LiScPb2O6 (P-31m)

This crystal was derived from LiGaPb2O6 (P-31m; itself a randomly generated crystal) by replacing Ga by Sc.

Method
Structure relaxed by r2SCAN in the program VASP. Relaxed separately: PBEsol (VASP) and the machine-learned potential MACE-MPA-0.

Computing times, on virtual CPUs of a shared Intel Xeon server
Method | k-points | One run
r2SCAN (VASP) | 7×7×7 | 5.3 min on 1 CPU
PBEsol (VASP) | 7×7×7 | 3.3 min on 1 CPU
LAK (VASP) | 7×7×7 | 5.2 min on 1 CPU
MACE-MPA-0 | n/a | under 1 s on 1 CPU
One run is the wall time to compute the 10-atom cell from scratch, at fixed geometry with those k-points, plus any analysis of its bands, orbitals and charges, which differs between methods.

Spin-orbit coupling is left out of the properties listed below, though the crystal holds Pb.

Properties
Property | r2SCAN | PBEsol | MACE-MPA-0
Band gap (eV) | 1.87 | 1.47 | n/a
Formation energy (eV/atom) | −1.801 | −1.681 | −1.726
Volume per atom (Å³) | 12.71 | 12.64 | 13.09
Bulk modulus (GPa) | n/a | n/a | 123
Harmonic-mean electron mass (m_e) | 0.341 | 0.309 | n/a
Harmonic-mean hole mass (m_e) | 1.35 | n/a | n/a

In r2SCAN the gap is indirect; the valence edge is mainly O p; the conduction edge is mainly O p and Pb s.

Stability
At 0 K, MACE-MPA-0 finds no imaginary vibration in a supercell of 80 atoms.

Structure
Trigonal, P-31m (No. 162), with a = 5.422 Å, c = 4.992 Å
Li 1b (0, 0, 1/2)
O 6k (0, 0.6885, 0.269)
Sc 1a (0, 0, 0)
Pb 2d (1/3, 2/3, 1/2)

Pb has 6 O at 2.20 Å.